Relaxed structures: Fm-3m InTe(110) on I-42d CuAlTe2(110)

2 cells of InTe(110) on 1 of CuAlTe2(110), with [1-12] along [1-11]; the film is strained by −2.9% and −3.5% in the plane and +3.5% along its normal. The learned potential PET-MAD placed the film on the substrate, for up to three pairs of terminations. DFT then relaxed up to 6 Å on each side of the interface, with the rest of the substrate held and the rest of the film rigid, and the same atoms of each slab alone.

The interface (9 Al, 9 Cu, 12 In and 30 Te atoms), relaxed in r2SCAN+rVV10:
60
Lattice="7.3394 0 0 -2.4061 6.9338 0 0 0 44.8" pbc="T T F"
Te -0.092 2.566 6.84
Te 2.344 6.087 7.182
Cu 6.935 0.307 7.881
Al 1.873 3.648 7.973
Cu -0.842 3.397 9.134
Al 3.651 0.074 9.346
Te 3.84 2.682 9.371
Te -1.187 5.999 9.355
Te 0.058 2.599 11.433
Cu 2.492 3.472 11.416
Te 2.444 6.05 11.505
Al 4.923 6.899 11.476
Cu 3.67 0 13.593
Te 3.663 2.569 13.555
Al -1.203 3.467 13.593
Te -1.166 6.098 13.631
Cu 0 0 15.72
Al 2.467 3.467 15.72
Te 2.504 6.098 15.682
Te -0.007 2.569 15.758
Al 3.67 0 17.848
Cu -1.203 3.467 17.848
Te -1.21 6.036 17.81
Te 3.707 2.631 17.886
Te 0.057 2.634 19.916
Cu 2.484 3.464 19.97
Te 2.46 6.028 20.008
Al -2.401 6.931 19.986
Te 3.724 2.52 22.003
Al -1.175 3.478 22.068
Cu 1.247 6.887 22.09
Te -1.201 6.11 22.182
Al 2.567 3.526 24.103
Te 0.061 2.624 24.213
Cu 7.222 0.001 24.266
Te 2.365 6.112 24.256
Te 3.452 2.776 26.495
Te -1.389 6.221 26.537
In 5.868 1.021 26.695
In 1.031 4.603 26.78
In 2.143 1.027 28.7
In 4.695 4.586 28.699
Te -0.239 2.801 28.887
Te 2.24 6.287 28.912
Te 3.442 2.8 30.982
Te -1.438 6.274 30.99
In 5.883 1.094 31.201
In 1.005 4.534 31.18
In 2.208 1.073 33.205
In 4.674 4.54 33.205
Te -0.226 2.81 33.298
Te 2.24 6.277 33.298
Te 3.447 2.806 35.406
Te -1.426 6.273 35.406
In 5.889 1.079 35.829
In 1.017 4.546 35.829
In 2.214 1.069 37.587
In 4.681 4.536 37.587
Te -0.219 2.807 37.953
Te 2.248 6.274 37.953

The strained slab of Fm-3m InTe(110) alone (12 In and 12 Te atoms), relaxed in r2SCAN+rVV10:
24
Lattice="7.3394 0 0 -2.4061 6.9338 0 0 0 25.6" pbc="T T F"
In 1.03 4.535 7.031
Te 3.629 2.681 7.165
Te -1.573 6.383 7.163
In 5.902 1.066 7.825
In 2.229 1.066 9.266
In 4.697 4.534 9.266
Te -0.106 2.943 9.515
Te 2.161 6.129 9.518
Te 3.468 2.797 11.608
Te -1.42 6.275 11.61
In 5.9 1.072 11.81
In 1.026 4.539 11.918
In 2.225 1.069 13.875
In 4.692 4.536 13.875
Te -0.209 2.806 13.968
Te 2.258 6.273 13.968
Te 3.465 2.802 16.075
Te -1.408 6.269 16.075
In 5.907 1.076 16.498
In 1.034 4.543 16.498
In 2.232 1.065 18.256
In 4.699 4.532 18.256
Te -0.201 2.804 18.622
Te 2.266 6.271 18.622
